Relaxed structures from a DFT study of the aqueous cleavage of the Hf-O bond of Hf(OH)3-OHf(OH)3 (a cluster model of HfO2) by acetic acid; 3 further explicit waters

They can include metastable forms and fragments. Learned potentials proposed many of the starting structures.

The reactants' complex (2 C, 16 H, 2 Hf and 12 O atoms, singlet), relaxed in B3LYP-D4 in a continuum of water:
32
pbc="F F F"
O -0.186 2.292 -2.088
Hf 1.483 1.257 -1.605
O 1.934 -0.538 -2.52
O 2.674 2.337 -2.753
O 0.238 -0.013 -0.356
Hf 0.449 -1.674 0.978
O 1.303 -3.067 2.143
O 2.068 -0.286 1.794
O -0.855 -0.767 2.306
O -3.132 0.036 1.534
C -3.198 0.814 0.48
C -4.587 1.265 0.133
O -2.205 1.144 -0.177
O -0.997 -2.805 0.171
O 1.951 -2.259 -0.603
O 2.446 1.682 0.161
H -1.025 2.101 -1.638
H 2.647 -0.558 -3.175
H 3.298 2.807 -3.311
H 2.193 -3.227 2.482
H 2.306 0.509 1.209
H -0.504 -0.133 2.948
H 2.894 -0.666 2.128
H -5.204 0.383 -0.099
H -5.043 1.763 1.003
H -4.571 1.945 -0.727
H -1.708 -2.504 -0.41
H -2.165 -0.259 1.793
H -0.659 0.38 -0.216
H 2.027 -1.639 -1.408
H 2.849 -2.495 -0.326
H 3.279 2.176 0.151

The products' complex (2 C, 16 H, 2 Hf and 12 O atoms, singlet), relaxed in B3LYP-D4 in a continuum of water:
32
pbc="F F F"
O -1.143 -1.789 1.41
Hf 0.421 -1.587 2.715
O 1.175 -3.376 2.487
O 0.044 -1.68 4.698
O -0.395 0.49 2.981
Hf -0.344 1.907 -0.818
O -2.069 2.814 -1.292
O -1.66 0.167 -0.2
O 1.278 0.456 -0.381
O 1.019 -1.005 -2.556
C 0.282 -0.231 -3.204
C -0.088 -0.528 -4.636
O -0.202 0.856 -2.707
O -0.241 2.312 1.212
O 0.842 3.406 -1.411
O 1.995 -0.509 1.973
H -1.287 -2.646 0.982
H 1.552 -4.253 2.378
H 0.17 -2.512 5.176
H -2.988 2.525 -1.238
H -1.443 -0.604 0.424
H 1.32 -0.255 -1.08
H -2.615 0.319 -0.145
H -1.185 -0.589 -4.721
H 0.241 0.306 -5.276
H 0.366 -1.464 -4.982
H 0.327 3.032 1.521
H -0.331 1.229 2.264
H -1.252 0.592 3.421
H 1.804 3.479 -1.368
H 2.848 -0.953 1.862
H 1.556 0.089 0.511

An intermediate (2 C, 16 H, 2 Hf and 12 O atoms, singlet), relaxed in B3LYP-D4 in a continuum of water:
32
pbc="F F F"
O 0.434 2.751 -2.033
Hf 0.343 2.632 -0.024
O 1.467 4.232 0.512
O -1.463 3.506 0.097
O -0.356 0.571 -0.093
Hf -0.001 -1.351 0.881
O 0.184 -3.143 1.664
O -0.279 -0.313 2.639
O 1.99 -0.971 0.575
O -0.318 -2.15 -1.112
C -1.273 -2.35 -1.954
C -0.867 -2.823 -3.326
O -2.477 -2.167 -1.667
O -2.29 -1.524 0.848
O 2.338 1.525 0.047
O 0.288 2.149 2.198
H 1.109 2.375 -2.613
H 2.391 4.229 0.795
H -1.92 3.812 0.891
H 0.191 -4.053 1.97
H -0.144 -0.716 3.507
H 2.699 -1.497 0.97
H -0.951 0.469 -0.852
H -1.74 -2.98 -3.97
H -0.296 -3.76 -3.233
H -0.196 -2.077 -3.781
H -2.549 -1.734 -0.105
H -2.781 -0.731 1.114
H 3.051 1.911 0.579
H 2.295 0.534 0.272
H 0.085 1.188 2.47
H 1.034 2.454 2.736

An intermediate (2 C, 16 H, 2 Hf and 12 O atoms, singlet), relaxed in B3LYP-D4 in a continuum of water:
32
pbc="F F F"
O 0.486 0.677 2.93
Hf 2.073 1.017 1.364
O 3.663 0.73 2.55
O 1.809 2.975 1.719
O 0.125 0.901 0.089
Hf -1.818 -0.911 0.164
O -1.443 -0.841 2.198
O -3.223 -2.317 0.066
O -2.878 0.805 0.166
O 0.282 0.609 -2.433
C -0.703 -0.076 -2.808
C -0.955 -0.308 -4.274
O -1.535 -0.602 -1.987
O -0.111 -2.12 -0.05
O 1.838 -1.199 1.261
O 2.999 1.125 -0.414
H 0.116 1.466 3.355
H 4.167 -0.09 2.644
H 1.287 3.396 2.414
H -1.376 -1.668 2.699
H -4.18 -2.173 0.051
H -2.816 1.615 -0.355
H 0.266 0.83 -0.931
H -0.193 0.179 -4.895
H -1.953 0.079 -4.535
H -0.964 -1.391 -4.474
H -0.304 0.075 2.669
H -0.396 1.711 0.225
H 1.046 -1.607 0.722
H 1.916 -1.706 2.084
H 2.575 1.177 -1.281
H 0.202 -2.359 -0.935

A reactant or product on its own (6 H, 2 Hf and 7 O atoms, singlet), relaxed in B3LYP-D4 in a continuum of water:
15
pbc="F F F"
O -1.8 1.002 2.934
Hf -0.548 -0.175 1.911
O -1.511 -1.56 0.855
O 0.728 -0.978 3.224
O 0.408 0.819 0.498
Hf 0.603 0.547 -1.441
O 2.437 0.015 -1.981
O -0.698 -0.933 -1.832
O 0.066 2.229 -2.377
H -2.575 1.449 2.565
H -1.36 -1.53 -0.115
H 1.362 -1.684 3.034
H 3.184 -0.222 -1.414
H -0.691 -1.492 -2.621
H 0.396 2.512 -3.241

A reactant or product on its own (2 C, 6 H, 1 Hf and 5 O atoms, singlet), relaxed in B3LYP-D4 in a continuum of water:
14
pbc="F F F"
C -0.661 -2.022 1.96
C -0.796 -1.192 0.71
O -1.715 -1.335 -0.096
O 0.153 -0.296 0.543
Hf 0.537 1.13 -0.897
O -0.96 2.405 -0.991
O 0.772 0.241 -2.638
O 2.2 2.039 -0.351
H -1.486 -2.74 2.048
H -0.644 -1.359 2.838
H 0.301 -2.558 1.937
H -1.601 2.536 -1.704
H 1.569 0.168 -3.181
H 2.331 2.982 -0.178
